Relaxed point defects in BaSr2Sc2CuLiTe2O5 (I-4m2)

Each is one defect in a periodic cell, named by the atoms that it adds and removes. Nearby atoms may have rearranged, and its site needn't be the most stable one. Unless it was free, the lattice is the bulk crystal's, which may come from another functional.

One interstitial Ba atom (Ba10Cu9Li9O45Sc18Sr18Te18, charge +1, atomic moments summing to 0.4 μB), relaxed in r2SCAN:
127
Lattice="12.5737 0 0 0 12.5737 0 6.2868 6.2868 14.1469" pbc="T T T"
O 8.465 4.158 0.024
O 12.478 4.175 0.013
Ba 6.25 2.119 0.079
O 4.135 4.14 0.054
Sc 4.159 8.37 1.946
Sc 12.562 12.566 1.948
Sc 4.148 4.138 2.006
Sc 8.385 4.16 2.002
Sc 12.531 4.161 1.997
Sc 8.346 8.344 1.95
Sc 12.562 8.352 1.952
Sc 4.156 12.569 1.982
Sc 8.358 12.564 1.954
O 6.251 8.349 2.081
O 2.054 4.134 2.236
O 6.269 4.114 2.203
O 8.361 6.247 2.201
O 4.15 6.253 2.172
O 10.46 8.348 2.231
O 2.066 8.355 2.17
O 4.15 10.472 2.224
O 8.365 10.462 2.193
O 12.56 10.461 2.221
O 2.062 12.563 2.231
O 6.268 12.58 2.2
O 10.461 12.551 2.202
O 4.165 2.064 2.273
O 8.373 2.06 2.274
O 12.535 2.062 2.268
O 10.457 4.155 2.299
O 12.547 6.26 2.25
Sr 10.455 10.478 3.503
Sr 2.1 6.205 3.647
Sr 6.198 6.163 3.604
Sr 2.11 10.467 3.639
Sr 6.237 10.471 3.573
Sr 2.057 2.06 3.712
Sr 6.285 2.055 3.741
Sr 10.445 2.05 3.717
Sr 10.449 6.246 3.69
Te 8.014 8.144 5.133
Te 4.206 8.251 5.222
Te 12.809 8.241 5.274
Te 4.167 4.148 5.416
Te 8.366 4.136 5.435
Te 12.542 4.066 5.395
Te 4.141 12.626 5.37
Te 8.467 12.475 5.488
Te 12.503 12.499 5.484
Cu 7.267 10.373 6.353
Cu 4.81 10.425 6.454
Cu 13.32 10.401 6.592
Ba 10.238 9.43 6.701
Cu 12.56 6.11 6.898
Li 6.267 4.172 7.049
Li 14.644 4.159 7.034
Cu 4.201 6.239 7.01
Cu 8.355 6.275 7.008
Li 10.457 4.243 7.065
Li 6.139 8.276 7.066
Li 15.129 8.459 7.08
Li 6.239 12.599 7.051
Li 14.711 12.583 7.106
Cu 8.383 14.629 7.092
Cu 12.549 14.619 7.128
Cu 4.178 14.656 7.081
Li 10.489 12.654 7.308
Li 12.842 8.29 7.958
Te 10.521 6.53 8.547
Te 14.625 6.323 8.627
Te 6.283 6.266 8.69
Te 6.273 14.667 8.699
Te 14.652 14.678 8.714
Te 6.279 10.448 8.754
Te 14.575 10.424 8.781
Te 10.46 14.774 8.761
Te 10.537 10.734 9.336
Sr 16.756 8.395 10.419
Sr 16.754 12.573 10.399
Sr 8.357 16.8 10.387
Sr 12.552 16.811 10.404
Sr 16.751 16.782 10.366
Sr 8.357 8.438 10.472
Sr 8.301 12.622 10.475
Sr 12.624 12.658 10.524
Sr 12.524 8.456 10.709
O 8.36 6.302 11.834
O 16.744 6.291 11.844
O 16.74 10.486 11.843
O 16.748 14.705 11.828
O 10.449 16.808 11.834
O 12.548 6.293 11.891
O 6.257 8.389 11.905
O 14.671 8.392 11.922
O 6.234 12.59 11.908
O 14.685 12.589 11.915
O 8.347 14.715 11.865
O 12.564 14.731 11.901
O 6.257 16.781 11.868
O 14.661 16.79 11.855
O 10.43 8.394 11.994
O 8.33 10.511 12.022
Sc 6.268 6.296 12.117
Sc 14.657 6.296 12.138
O 12.581 10.512 12.102
O 10.455 12.635 12.087
Sc 6.254 14.69 12.119
Sc 10.445 14.708 12.137
Sc 14.673 14.698 12.124
Sc 10.438 6.298 12.167
Sc 6.247 10.487 12.164
Sc 10.436 10.534 12.218
Sc 14.674 10.491 12.197
O 14.668 6.283 14.12
O 18.842 6.281 14.111
Ba 8.358 8.407 14.134
Ba 16.748 8.371 14.13
Ba 8.366 12.571 14.133
Ba 12.534 12.572 14.137
Ba 16.745 12.578 14.127
O 14.705 14.683 14.107
O 18.812 14.673 14.113
O 10.417 14.769 14.116
Ba 12.549 16.748 14.101
Ba 8.354 16.752 14.112
Ba 16.745 16.761 14.057
O 10.429 18.837 14.144

One interstitial Sr atom (Ba9Cu9Li9O45Sc18Sr19Te18, charge +2), loosely relaxed in r2SCAN:
127
Lattice="12.5737 0 0 0 12.5737 0 6.2868 6.2868 14.1469" pbc="T T T"
Sc 4.163 8.33 1.915
Sc 8.429 8.333 1.937
Sc 4.159 12.614 1.908
Sc 8.433 12.603 1.914
Sc 4.197 4.179 1.97
Sc 8.403 4.17 1.964
Sc 12.595 4.178 1.979
Sc 12.586 8.372 1.99
Sc 12.588 12.574 1.982
O 6.288 8.33 2.13
O 4.148 10.473 2.118
O 6.296 12.609 2.132
O 2.111 4.182 2.233
O 6.3 4.169 2.226
O 10.496 4.17 2.222
O 8.403 6.258 2.198
O 12.596 6.274 2.243
O 10.493 8.364 2.233
O 8.428 10.478 2.172
O 2.109 12.577 2.244
O 4.196 2.091 2.271
O 8.405 2.08 2.282
O 12.596 2.09 2.253
O 4.194 6.272 2.261
O 2.109 8.361 2.253
O 12.588 10.473 2.256
O 10.49 12.572 2.252
Sr 6.255 10.476 3.149
Sr 2.108 2.102 3.718
Sr 6.301 2.094 3.689
Sr 10.518 2.108 3.709
Sr 6.302 6.246 3.668
Sr 10.516 6.232 3.692
Sr 2.1 6.264 3.723
Sr 2.108 10.47 3.686
Sr 10.494 10.469 3.696
Te 8.484 8.158 5.347
Te 4.214 4.178 5.437
Te 8.393 4.155 5.45
Te 12.593 4.191 5.425
Te 12.588 8.379 5.409
Te 12.627 12.579 5.392
Te 4.186 8.359 5.5
Te 4.238 12.546 5.476
Te 8.49 12.679 5.52
Sr 6.521 10.384 5.952
Cu 12.583 6.288 7.046
Li 6.334 7.84 7.004
Cu 12.583 10.487 6.982
Cu 12.606 14.68 7.048
Li 6.298 4.184 7.059
Li 10.513 4.194 7.063
Li 14.674 4.189 7.061
Cu 4.191 6.191 7.147
Li 10.495 8.404 7.068
Li 14.602 8.384 7.11
Li 10.687 12.628 7.119
Li 14.644 12.574 7.095
Cu 4.203 14.725 7.123
Cu 8.413 6.136 7.171
Cu 3.938 10.488 7.202
Li 6.277 12.926 7.17
Cu 8.397 14.768 7.23
Cu 8.511 11.291 7.715
Te 10.507 6.299 8.705
Te 14.668 6.282 8.705
Te 10.523 14.689 8.733
Te 14.681 14.667 8.701
Te 6.298 6.199 8.807
Te 10.589 10.486 8.76
Te 14.578 10.483 8.764
Te 6.284 14.758 8.811
Te 6.275 10.523 8.855
Sr 8.402 8.387 10.409
Sr 12.585 8.366 10.419
Sr 16.764 8.372 10.412
Sr 12.592 12.595 10.431
Sr 16.755 12.592 10.437
Sr 8.418 16.77 10.424
Sr 12.593 16.774 10.353
Sr 16.751 16.769 10.424
Sr 8.402 12.623 10.504
O 8.392 6.295 11.847
O 16.778 6.294 11.849
O 12.587 6.282 11.87
O 6.297 8.387 11.88
O 10.488 8.391 11.855
O 14.681 8.382 11.855
O 8.395 10.485 11.869
O 12.589 10.477 11.883
O 16.776 10.477 11.859
O 6.293 12.582 11.915
O 10.498 12.576 11.882
O 14.679 12.572 11.892
O 8.393 14.692 11.879
O 12.59 14.689 11.878
O 16.775 14.678 11.867
O 6.294 16.771 11.922
O 10.507 16.772 11.902
O 14.666 16.769 11.891
Sc 6.298 6.285 12.131
Sc 10.476 6.306 12.098
Sc 14.696 6.301 12.102
Sc 6.296 10.48 12.132
Sc 10.496 10.48 12.129
Sc 14.68 10.47 12.128
Sc 6.291 14.685 12.148
Sc 10.487 14.665 12.113
Sc 14.693 14.664 12.12
Ba 12.588 16.767 13.91
O 6.3 6.298 14.133
O 10.452 6.343 14.088
O 14.719 6.321 14.094
Ba 8.372 8.397 14.104
Ba 12.584 8.386 14.104
Ba 16.803 8.393 14.109
O 14.691 10.437 14.123
O 6.302 10.466 14.129
O 10.484 10.466 14.128
Ba 8.371 12.554 14.14
Ba 12.595 12.563 14.11
Ba 16.791 12.557 14.123
O 10.455 14.621 14.097
O 6.3 14.668 14.144
O 14.711 14.652 14.106
Ba 8.389 16.761 14.112
Ba 16.786 16.758 14.123

One interstitial Sr atom (Ba9Cu9Li9O45Sc18Sr19Te18, charge +1, atomic moments summing to 0.5 μB), loosely relaxed in r2SCAN:
127
Lattice="12.5737 0 0 0 12.5737 0 6.2868 6.2868 14.1469" pbc="T T T"
Sc 4.166 8.344 1.919
Sc 8.425 8.354 1.936
Sc 4.162 12.616 1.911
Sc 8.426 12.616 1.947
Sc 4.194 4.194 1.969
Sc 8.4 4.203 1.953
Sc 12.602 4.195 1.977
Sc 12.59 8.382 1.987
Sc 12.595 12.578 1.981
O 8.402 2.123 2.148
O 6.288 8.351 2.129
O 4.152 10.481 2.128
O 6.281 12.612 2.107
O 4.188 2.102 2.25
O 12.607 2.102 2.239
O 2.112 4.195 2.238
O 6.296 4.202 2.213
O 10.5 4.202 2.206
O 8.401 6.286 2.208
O 12.602 6.287 2.247
O 10.496 8.377 2.222
O 8.421 10.479 2.171
O 10.505 12.587 2.195
O 4.193 6.286 2.258
O 2.11 8.376 2.252
O 12.594 10.48 2.256
O 2.112 12.584 2.26
Sr 6.252 10.488 3.208
Sr 2.111 2.102 3.722
Sr 6.296 2.124 3.657
Sr 10.525 2.143 3.669
Sr 2.11 6.282 3.721
Sr 6.3 6.275 3.677
Sr 10.516 6.259 3.69
Sr 2.112 10.483 3.7
Sr 10.488 10.485 3.689
Te 8.473 12.8 5.2
Te 4.214 4.185 5.429
Te 8.393 4.198 5.414
Te 12.591 4.192 5.421
Te 8.483 8.185 5.357
Te 12.595 8.381 5.409
Te 12.587 12.582 5.416
Te 4.248 8.407 5.471
Te 4.269 12.551 5.494
Sr 6.688 10.513 6.008
Li 6.308 4.179 7.043
Cu 12.583 6.288 7.047
Cu 12.603 10.485 6.982
Li 10.421 12.517 7.047
Li 10.498 4.183 7.057
Li 14.679 4.184 7.056
Cu 4.204 6.237 7.106
Li 6.309 8.008 7.138
Li 10.496 8.417 7.078
Li 14.651 8.382 7.084
Li 14.653 12.563 7.082
Cu 4.226 14.703 7.114
Cu 12.582 14.666 7.053
Cu 8.417 14.762 7.114
Cu 8.398 6.178 7.157
Cu 3.979 10.473 7.192
Li 6.469 12.895 7.183
Cu 8.453 10.932 8.015
Te 10.505 6.288 8.705
Te 14.678 6.28 8.696
Te 10.493 14.645 8.693
Te 14.682 14.663 8.695
Te 6.292 6.186 8.795
Te 10.683 10.435 8.827
Te 14.594 10.469 8.763
Te 6.3 14.747 8.791
Te 6.122 10.378 8.947
Sr 12.602 8.341 10.444
Sr 8.4 8.373 10.431
Sr 12.593 12.597 10.425
Sr 16.755 12.587 10.432
Sr 8.416 16.757 10.415
Sr 12.582 16.756 10.352
Sr 16.758 16.757 10.422
Sr 16.732 8.333 10.46
Sr 8.382 12.599 10.466
O 8.392 6.279 11.847
O 12.583 6.26 11.878
O 16.775 6.264 11.881
O 6.292 8.368 11.922
O 10.491 8.378 11.883
O 14.671 8.372 11.908
O 8.392 10.474 11.885
O 12.59 10.476 11.905
O 16.763 10.472 11.908
O 6.286 12.575 11.915
O 10.49 12.571 11.878
O 14.677 12.577 11.876
O 8.389 14.676 11.871
O 12.584 14.682 11.871
O 16.775 14.673 11.866
O 6.299 16.759 11.913
O 10.5 16.759 11.891
O 14.662 16.757 11.877
Sc 6.302 6.273 12.139
Sc 10.474 6.294 12.103
Sc 14.687 6.277 12.126
Sc 6.286 10.469 12.132
Sc 10.499 10.475 12.127
Sc 14.675 10.48 12.134
Sc 6.293 14.678 12.144
Sc 10.479 14.656 12.109
Sc 14.69 14.663 12.116
Ba 12.588 16.767 13.942
O 6.325 6.281 14.136
O 10.435 6.322 14.09
O 14.702 6.279 14.104
Ba 8.373 8.402 14.109
Ba 12.598 8.388 14.116
Ba 16.784 8.393 14.128
O 6.31 10.478 14.133
O 10.479 10.481 14.128
O 14.682 10.503 14.118
Ba 8.373 12.553 14.12
Ba 12.591 12.567 14.111
Ba 16.791 12.56 14.12
O 10.451 14.628 14.096
O 6.307 14.67 14.14
O 14.704 14.659 14.102
Ba 8.389 16.762 14.116
Ba 16.781 16.772 14.136

One interstitial Cu atom (Ba9Cu10Li9O45Sc18Sr18Te18, charge +1), relaxed in r2SCAN:
127
Lattice="12.5737 0 0 0 12.5737 0 6.2868 6.2868 14.1469" pbc="T T T"
O 4.19 0.008 0.002
O 4.191 4.191 0.007
O 4.192 8.375 0.002
Sc 4.191 4.191 2.011
Sc 8.38 4.192 1.995
Sc 12.576 4.191 1.994
Sc 4.192 8.379 2.002
Sc 8.369 8.367 1.959
Sc 12.588 8.367 1.958
Sc 4.19 12.577 2.001
Sc 8.369 12.588 1.96
Sc 12.588 12.589 1.958
O 2.094 4.192 2.247
O 6.288 4.191 2.249
O 10.478 4.19 2.242
O 10.479 8.36 2.187
O 8.36 10.478 2.205
O 12.598 10.478 2.203
O 10.478 12.598 2.186
O 4.193 2.097 2.27
O 8.378 2.096 2.275
O 12.577 2.095 2.276
O 4.193 6.286 2.271
O 8.378 6.288 2.277
O 12.579 6.287 2.276
O 2.094 8.375 2.259
O 6.29 8.376 2.261
O 4.192 10.478 2.266
O 2.093 12.579 2.26
O 6.289 12.58 2.259
Sr 10.48 10.48 3.461
Sr 2.096 2.101 3.736
Sr 6.286 2.101 3.739
Sr 10.477 2.102 3.72
Sr 2.096 6.282 3.738
Sr 6.287 6.283 3.74
Sr 10.477 6.28 3.717
Sr 2.094 10.478 3.719
Sr 6.288 10.478 3.72
Te 4.191 4.192 5.439
Te 8.389 4.194 5.44
Te 12.565 4.191 5.437
Te 4.19 8.385 5.427
Te 4.189 12.573 5.425
Te 8.442 8.429 5.464
Te 12.521 8.419 5.465
Te 8.44 12.535 5.471
Te 12.517 12.532 5.468
Cu 10.471 10.49 6.267
Cu 4.187 10.478 7.035
Li 6.285 4.191 7.068
Li 10.478 4.194 7.066
Li 14.669 4.192 7.068
Cu 4.188 6.287 7.067
Cu 8.401 6.291 7.08
Cu 12.557 6.285 7.08
Li 6.283 8.387 7.064
Li 14.673 8.384 7.067
Li 6.28 12.571 7.066
Li 14.672 12.571 7.066
Cu 4.19 14.671 7.067
Cu 8.398 14.674 7.082
Cu 12.556 14.671 7.08
Li 10.483 8.224 7.198
Cu 8.254 10.479 7.176
Cu 12.695 10.472 7.169
Li 10.477 12.742 7.202
Te 6.292 6.293 8.691
Te 14.661 6.294 8.697
Te 6.245 10.476 8.731
Te 14.703 10.478 8.727
Te 6.294 14.662 8.697
Te 14.664 14.665 8.695
Te 10.476 6.246 8.762
Te 10.477 10.48 8.829
Te 10.476 14.717 8.76
Sr 8.372 8.375 10.42
Sr 12.582 8.374 10.425
Sr 16.765 8.371 10.407
Sr 8.372 12.581 10.424
Sr 12.584 12.582 10.421
Sr 16.764 12.584 10.405
Sr 8.371 16.767 10.415
Sr 12.584 16.765 10.416
Sr 16.764 16.766 10.374
O 8.382 6.287 11.872
O 12.573 6.285 11.874
O 16.764 6.28 11.871
O 6.283 8.385 11.883
O 10.475 8.384 11.903
O 14.671 8.384 11.884
O 8.382 10.478 11.88
O 12.574 10.48 11.88
O 16.764 10.48 11.87
O 6.282 12.572 11.884
O 10.477 12.572 11.902
O 14.671 12.571 11.884
O 8.382 14.671 11.872
O 12.573 14.67 11.872
O 16.764 14.676 11.871
O 6.277 16.765 11.894
O 10.476 16.765 11.921
O 14.675 16.765 11.895
Sc 6.291 6.294 12.125
Sc 10.477 6.285 12.146
Sc 14.664 6.293 12.127
Sc 6.283 10.478 12.141
Sc 14.672 10.478 12.142
Sc 6.291 14.664 12.125
Sc 10.477 14.672 12.146
Sc 14.663 14.663 12.126
Sc 10.478 10.478 12.158
Ba 16.765 16.765 14.035
O 6.304 6.309 14.121
O 14.652 6.309 14.122
Ba 8.39 8.387 14.141
Ba 12.565 8.387 14.137
Ba 16.765 8.382 14.127
O 6.286 10.478 14.142
O 14.669 10.479 14.143
Ba 8.391 12.57 14.139
Ba 12.564 12.569 14.14
Ba 16.765 12.574 14.132
O 6.304 14.647 14.121
O 14.652 14.647 14.121
Ba 8.386 16.765 14.136
Ba 12.57 16.764 14.136

One interstitial Sc atom (Ba9Cu9Li9O45Sc19Sr18Te18, charge +3), relaxed in r2SCAN:
127
Lattice="12.5737 0 0 0 12.5737 0 6.2868 6.2868 14.1469" pbc="T T T"
Sc 8.332 8.334 1.927
Sc 12.623 8.333 1.924
Sc 8.326 12.626 1.922
Sc 12.629 12.627 1.919
Sc 4.19 4.191 1.969
Sc 8.387 4.191 1.966
Sc 12.567 4.191 1.965
Sc 4.19 8.387 1.969
Sc 4.19 12.569 1.969
O 4.19 2.09 2.231
O 8.412 2.079 2.243
O 12.541 2.08 2.242
O 2.085 4.193 2.214
O 6.294 4.193 2.214
O 10.476 4.191 2.235
O 4.191 6.293 2.233
O 8.414 6.305 2.244
O 12.539 6.305 2.244
O 2.075 8.411 2.223
O 6.304 8.412 2.223
O 10.477 8.517 2.233
O 4.19 10.478 2.249
O 8.504 10.482 2.245
O 12.453 10.482 2.24
O 2.078 12.545 2.224
O 6.302 12.543 2.223
O 10.478 12.451 2.209
Sc 10.48 10.49 2.692
Sr 2.109 2.117 3.708
Sr 6.269 2.116 3.709
Sr 10.476 2.112 3.726
Sr 2.11 6.267 3.709
Sr 6.268 6.267 3.712
Sr 10.477 6.271 3.729
Sr 2.102 10.479 3.726
Sr 6.278 10.478 3.727
Te 4.189 4.191 5.406
Te 8.38 4.187 5.424
Te 12.571 4.189 5.425
Te 4.183 8.374 5.389
Te 4.189 12.582 5.388
Te 8.302 8.307 5.504
Te 12.646 8.312 5.499
Te 8.311 12.64 5.492
Te 12.639 12.635 5.487
Sr 10.471 10.464 5.557
Li 6.272 4.188 7.046
Li 10.476 4.188 7.041
Li 14.678 4.189 7.047
Cu 4.188 6.277 7.039
Cu 4.186 10.478 6.979
Cu 4.188 14.674 7.04
Cu 12.575 6.194 7.149
Li 6.176 8.377 7.118
Li 14.77 8.377 7.118
Li 6.184 12.575 7.112
Li 14.763 12.575 7.108
Cu 12.573 14.75 7.139
Cu 8.378 14.751 7.144
Cu 8.377 6.192 7.152
Li 10.476 8.08 7.17
Cu 8.129 10.476 7.204
Cu 12.821 10.474 7.2
Li 10.476 12.856 7.166
Te 10.477 10.472 8.616
Te 6.271 6.276 8.702
Te 14.679 6.278 8.701
Te 6.274 14.674 8.7
Te 14.676 14.669 8.699
Te 10.478 6.201 8.774
Te 6.187 10.477 8.756
Te 14.76 10.479 8.759
Te 10.476 14.743 8.768
Sr 16.763 16.763 10.279
Sr 8.371 8.379 10.379
Sr 12.579 8.379 10.38
Sr 16.761 8.359 10.401
Sr 8.373 12.573 10.38
Sr 12.579 12.574 10.385
Sr 16.762 12.595 10.398
Sr 8.362 16.763 10.388
Sr 12.593 16.763 10.387
O 8.381 6.288 11.846
O 12.57 6.288 11.848
O 8.385 10.477 11.835
O 12.567 10.476 11.835
O 8.381 14.666 11.85
O 16.762 14.685 11.846
O 16.762 6.271 11.853
O 6.285 8.383 11.869
O 10.475 8.388 11.856
O 14.664 8.383 11.871
O 16.761 10.478 11.889
O 6.284 12.571 11.871
O 10.474 12.566 11.855
O 14.667 12.572 11.874
O 12.572 14.667 11.852
O 6.271 16.762 11.867
O 10.477 16.762 11.92
O 14.677 16.763 11.868
Sc 6.303 6.303 12.083
Sc 10.476 6.288 12.107
Sc 14.648 6.302 12.086
Sc 6.286 10.477 12.11
Sc 10.476 10.478 12.112
Sc 14.664 10.477 12.113
Sc 6.302 14.651 12.086
Sc 10.476 14.664 12.11
Sc 14.65 14.652 12.09
Ba 16.763 16.763 13.727
O 6.294 6.292 14.095
O 10.475 6.294 14.12
O 14.66 6.29 14.098
Ba 8.407 8.404 14.079
Ba 12.547 8.401 14.081
Ba 16.762 8.409 14.064
O 6.288 10.477 14.119
O 10.477 10.478 14.113
O 14.663 10.477 14.121
Ba 16.762 12.541 14.064
Ba 8.405 12.553 14.081
Ba 12.549 12.555 14.081
O 6.284 14.664 14.099
O 10.476 14.657 14.121
O 14.671 14.667 14.102
Ba 8.416 16.763 14.063
Ba 12.537 16.763 14.066

One interstitial Sc atom (Ba9Cu9Li9O45Sc19Sr18Te18, charge +2, atomic moments summing to 0.7 μB), loosely relaxed in r2SCAN:
127
Lattice="12.5737 0 0 0 12.5737 0 6.2868 6.2868 14.1469" pbc="T T T"
Sc 8.33 8.33 1.921
Sc 12.623 8.33 1.921
Sc 8.33 12.622 1.921
Sc 12.623 12.623 1.921
Sc 4.19 4.19 1.973
Sc 8.386 4.189 1.97
Sc 12.567 4.19 1.97
Sc 4.19 8.385 1.973
Sc 4.189 12.568 1.973
O 4.19 2.092 2.237
O 8.396 2.086 2.247
O 12.558 2.087 2.248
O 2.089 4.19 2.22
O 6.29 4.19 2.22
O 10.476 4.188 2.232
O 4.19 6.288 2.239
O 8.396 6.293 2.249
O 12.557 6.293 2.25
O 2.085 8.394 2.228
O 6.294 8.393 2.23
O 10.476 8.428 2.18
O 4.19 10.477 2.249
O 8.427 10.476 2.194
O 12.527 10.477 2.194
O 10.476 12.525 2.179
O 2.085 12.559 2.228
O 6.294 12.558 2.228
Sc 10.477 10.477 2.492
Sr 2.108 2.113 3.712
Sr 6.271 2.112 3.711
Sr 10.477 2.088 3.719
Sr 2.107 6.267 3.712
Sr 6.271 6.267 3.713
Sr 10.477 6.29 3.718
Sr 2.083 10.479 3.717
Sr 6.296 10.479 3.718
Te 4.189 4.191 5.413
Te 8.383 4.192 5.423
Te 12.57 4.193 5.424
Te 4.187 8.377 5.394
Sr 10.474 10.496 5.425
Te 4.189 12.578 5.398
Te 8.288 8.293 5.522
Te 12.662 8.295 5.523
Te 8.295 12.656 5.524
Te 12.657 12.656 5.519
Li 10.476 4.187 7.047
Cu 4.187 6.281 7.046
Cu 4.187 10.477 6.994
Cu 4.188 14.671 7.047
Li 6.281 4.189 7.051
Li 14.67 4.189 7.052
Li 6.184 8.374 7.122
Li 14.765 8.374 7.125
Li 6.186 12.58 7.125
Li 14.764 12.58 7.124
Cu 12.577 14.749 7.149
Cu 8.376 6.203 7.152
Cu 12.576 6.204 7.151
Li 10.476 8.136 7.172
Cu 8.169 10.479 7.214
Cu 12.781 10.479 7.211
Li 10.476 12.822 7.175
Cu 8.374 14.75 7.153
Te 6.269 6.276 8.715
Te 14.679 6.277 8.717
Te 10.474 10.477 8.65
Te 6.269 14.678 8.718
Te 14.682 14.678 8.719
Te 10.474 6.215 8.773
Te 6.196 10.475 8.76
Te 14.753 10.478 8.76
Te 10.477 14.737 8.777
Sr 16.762 16.763 10.277
Sr 8.38 8.386 10.386
Sr 12.572 8.385 10.384
Sr 16.762 8.37 10.405
Sr 8.38 12.569 10.382
Sr 12.571 12.568 10.384
Sr 16.762 12.584 10.405
Sr 8.37 16.763 10.395
Sr 12.581 16.763 10.396
O 8.385 6.292 11.842
O 12.567 6.292 11.843
O 16.763 6.281 11.845
O 8.385 10.478 11.847
O 12.568 10.477 11.847
O 8.386 14.662 11.844
O 12.567 14.661 11.844
O 16.762 14.672 11.846
O 6.288 8.387 11.864
O 10.476 8.387 11.869
O 14.662 8.386 11.865
O 16.763 10.477 11.895
O 6.288 12.566 11.864
O 10.475 12.565 11.869
O 14.662 12.566 11.866
O 6.283 16.763 11.865
O 10.475 16.763 11.924
O 14.667 16.763 11.865
Sc 6.311 6.311 12.081
Sc 10.476 6.287 12.112
Sc 14.64 6.311 12.082
Sc 6.286 10.477 12.114
Sc 10.476 10.477 12.115
Sc 14.665 10.477 12.115
Sc 6.311 14.643 12.081
Sc 14.64 14.643 12.082
Sc 10.476 14.666 12.112
Ba 16.763 16.764 13.653
O 6.311 6.313 14.09
O 10.476 6.293 14.122
O 14.641 6.313 14.09
Ba 8.402 8.4 14.095
Ba 12.551 8.4 14.097
Ba 16.762 8.394 14.086
O 6.288 10.476 14.121
O 10.476 10.477 14.118
O 14.663 10.477 14.121
Ba 8.402 12.554 14.097
Ba 12.551 12.553 14.098
Ba 16.762 12.559 14.087
O 6.311 14.639 14.089
O 14.643 14.64 14.09
O 10.477 14.659 14.122
Ba 8.397 16.763 14.084
Ba 12.556 16.762 14.085

O in place of one Li atom (Ba9Cu9Li8O46Sc18Sr18Te18, charge +1), loosely relaxed in r2SCAN:
126
Lattice="12.5737 0 0 0 12.5737 0 6.2868 6.2868 14.1469" pbc="T T T"
Ba 2.112 2.097 0.012
Ba 6.297 2.097 0.004
Ba 10.475 2.098 0.044
O 4.201 4.197 0.001
O 8.382 4.204 0.009
Ba 2.115 6.292 0.019
Ba 6.295 6.298 0.02
Ba 10.475 6.291 0.008
O 4.202 8.383 0.005
O 8.396 8.384 0.002
Ba 2.115 10.475 0.016
Ba 6.295 10.47 0.014
Ba 10.476 10.476 0.009
O 4.201 12.57 0.003
O 8.385 12.565 0.01
Sc 4.198 4.194 2.004
Sc 8.388 4.199 2.011
Sc 12.578 4.198 1.996
Sc 4.199 8.383 2.013
Sc 8.392 8.383 2.01
Sc 12.579 8.384 1.984
Sc 4.197 12.574 2.006
Sc 8.389 12.569 2.011
Sc 12.577 12.569 1.996
O 12.579 2.097 2.249
O 2.098 4.19 2.234
O 10.485 4.197 2.242
O 2.098 8.384 2.224
O 6.295 8.386 2.235
O 10.491 8.382 2.224
O 2.098 12.576 2.234
O 10.484 12.571 2.244
O 4.192 2.097 2.256
O 8.391 2.097 2.272
O 6.293 4.191 2.257
O 4.195 6.288 2.27
O 8.391 6.29 2.275
O 12.579 6.291 2.252
O 4.196 10.48 2.27
O 8.389 10.478 2.272
O 12.58 10.477 2.252
O 6.292 12.574 2.254
Sr 2.082 2.097 3.723
Sr 6.295 2.095 3.72
Sr 10.492 2.098 3.727
Sr 2.091 6.299 3.727
Sr 6.289 6.299 3.742
Sr 10.491 6.304 3.739
Sr 2.092 10.471 3.73
Sr 6.289 10.471 3.748
Sr 10.489 10.464 3.737
Te 4.166 4.161 5.405
Te 8.394 4.201 5.443
Te 12.577 4.196 5.43
Te 4.226 8.386 5.413
Te 8.346 8.377 5.421
Te 12.586 8.384 5.443
Te 4.165 12.606 5.403
Te 8.392 12.567 5.442
Te 12.577 12.574 5.431
Li 6.254 4.17 6.956
Cu 4.16 6.275 6.951
Cu 8.358 6.344 7.024
Li 10.469 8.383 7.041
Li 14.71 8.386 7.047
Cu 8.354 10.42 7.025
Cu 4.163 10.498 6.956
Li 6.254 12.596 6.957
Li 10.493 4.186 7.069
Li 14.656 4.177 7.069
Cu 12.584 6.29 7.067
Cu 12.582 10.48 7.068
Li 10.492 12.579 7.07
Li 14.658 12.588 7.068
Cu 4.188 14.67 7.07
Cu 8.414 14.668 7.051
Cu 12.582 14.672 7.061
O 5.468 8.367 8.358
Te 6.307 6.47 8.525
Te 6.301 10.28 8.523
Te 10.48 6.285 8.686
Te 14.707 6.29 8.684
Te 10.478 10.477 8.689
Te 14.702 10.478 8.687
Te 6.305 14.671 8.672
Te 10.493 14.671 8.704
Te 14.677 14.668 8.706
Sr 8.438 8.384 10.448
Sr 12.586 8.384 10.407
Sr 8.427 12.582 10.432
Sr 12.585 12.574 10.405
Sr 16.754 12.564 10.418
Sr 8.429 16.757 10.437
Sr 12.586 16.764 10.408
Sr 16.754 16.773 10.417
Sr 16.709 8.384 10.489
O 6.301 12.566 11.826
O 6.301 16.773 11.824
O 8.394 6.284 11.86
O 12.581 6.282 11.866
O 16.771 6.284 11.884
O 6.297 8.383 11.853
O 10.497 8.383 11.905
O 14.647 8.383 11.934
O 8.393 10.485 11.861
O 12.58 10.487 11.866
O 16.77 10.483 11.888
O 10.487 12.577 11.898
O 14.677 12.576 11.897
O 8.395 14.669 11.868
O 12.585 14.669 11.878
O 16.776 14.67 11.862
O 10.488 16.764 11.899
O 14.678 16.764 11.897
Sc 6.298 6.29 12.146
Sc 6.298 10.476 12.146
Sc 6.294 14.671 12.124
Sc 14.676 14.671 12.149
Sc 10.496 6.284 12.154
Sc 14.665 6.278 12.163
Sc 10.495 10.483 12.153
Sc 14.664 10.488 12.162
Sc 10.498 14.671 12.155
O 6.296 6.283 14.136
O 6.298 10.483 14.136
O 6.296 14.67 14.121
